Relaxed crystal structures

KCuSe (P63/mmc), relaxed in PBE:
{"group": "P6_3/mmc", "cell": {"a": 4.197, "c": 9.853}, "sites": [["K", "2a", 0, 0, 0], ["Cu", "2c", "1/3", "2/3", 0.25], ["Se", "2d", "1/3", "2/3", 0.75]]}

CaCuAs (P63/mmc), relaxed in PBE:
{"group": "P6_3/mmc", "cell": {"a": 4.192, "c": 7.996}, "sites": [["Ca", "2a", 0, 0, 0], ["Cu", "2c", "1/3", "2/3", 0.25], ["As", "2d", "1/3", "2/3", 0.75]]}

Na2CuAs (Cmcm), relaxed in PBE:
{"group": "Cmcm", "cell": {"a": 8.915, "b": 7.187, "c": 5.341}, "sites": [["Na", "8g", 0.1751, 0.647, 0.25], ["Cu", "4a", 0, 0, 0], ["As", "4c", 0, 0.269, 0.25]]}

KCuTiS3 (Cmcm), relaxed in PBE:
{"group": "Cmcm", "cell": {"a": 3.609, "b": 14.359, "c": 9.518}, "sites": [["K", "4c", 0, 0.7471, 0.25], ["Cu", "4c", 0, 0.4655, 0.25], ["Ti", "4a", 0, 0, 0], ["S", "4c", 0, 0.063, 0.25], ["S", "8f", 0, 0.3852, 0.0468]]}

Cu2GeS3 (Cc), relaxed in PBE:
{"group": "Cc", "cell": {"a": 6.492, "b": 11.317, "c": 6.533, "beta": 109.19}, "sites": [["Ge", "4a", 0, 0.0878, 0], ["Cu", "4a", -0.0209, 0.4161, -0.0184], ["Cu", "4a", -0.0138, 0.7518, -0.0186], ["S", "4a", 0.3668, 0.0849, 0.1079], ["S", "4a", 0.3589, 0.4165, 0.1129], ["S", "4a", 0.3618, 0.7487, 0.1097]]}

NaCuZrS3 (Cmcm), relaxed in PBE:
{"group": "Cmcm", "cell": {"a": 3.711, "b": 13.16, "c": 9.797}, "sites": [["Na", "4c", 0, 0.751, 0.25], ["Cu", "4c", 0, 0.4705, 0.25], ["Zr", "4a", 0, 0, 0], ["S", "4c", 0, 0.0775, 0.25], ["S", "8f", 0, 0.3705, 0.0596]]}

BaCuScS3 (Cmcm), relaxed in PBE:
{"group": "Cmcm", "cell": {"a": 3.906, "b": 13.485, "c": 9.825}, "sites": [["Ba", "4c", 0, 0.745, 0.25], ["Cu", "4c", 0, 0.4682, 0.25], ["Sc", "4a", 0, 0, 0], ["S", "4c", 0, 0.0644, 0.25], ["S", "8f", 0, 0.3733, 0.0545]]}

Li2CuAs (F-43m), relaxed in PBE:
{"group": "F-43m", "cell": {"a": 5.988}, "sites": [["As", "4a", 0, 0, 0], ["Li", "4b", 0.5, 0.5, 0.5], ["Cu", "4c", 0.25, 0.25, 0.25], ["Li", "4d", 0.75, 0.75, 0.75]]}

Li2CuSb (F-43m), relaxed in PBE:
{"group": "F-43m", "cell": {"a": 6.342}, "sites": [["Sb", "4a", 0, 0, 0], ["Li", "4b", 0.5, 0.5, 0.5], ["Cu", "4c", 0.25, 0.25, 0.25], ["Li", "4d", 0.75, 0.75, 0.75]]}

CuScTiS4 (Imma), relaxed in PBE:
{"group": "Imma", "cell": {"a": 7.152, "b": 7.294, "c": 10.252}, "sites": [["Cu", "4e", 0, 0.25, 0.1246], ["Sc", "4b", 0, 0, 0.5], ["Ti", "4d", 0.25, 0.25, 0.75], ["S", "8h", 0, -0.0153, 0.2485], ["S", "8i", 0.2515, 0.25, -0.0125]]}
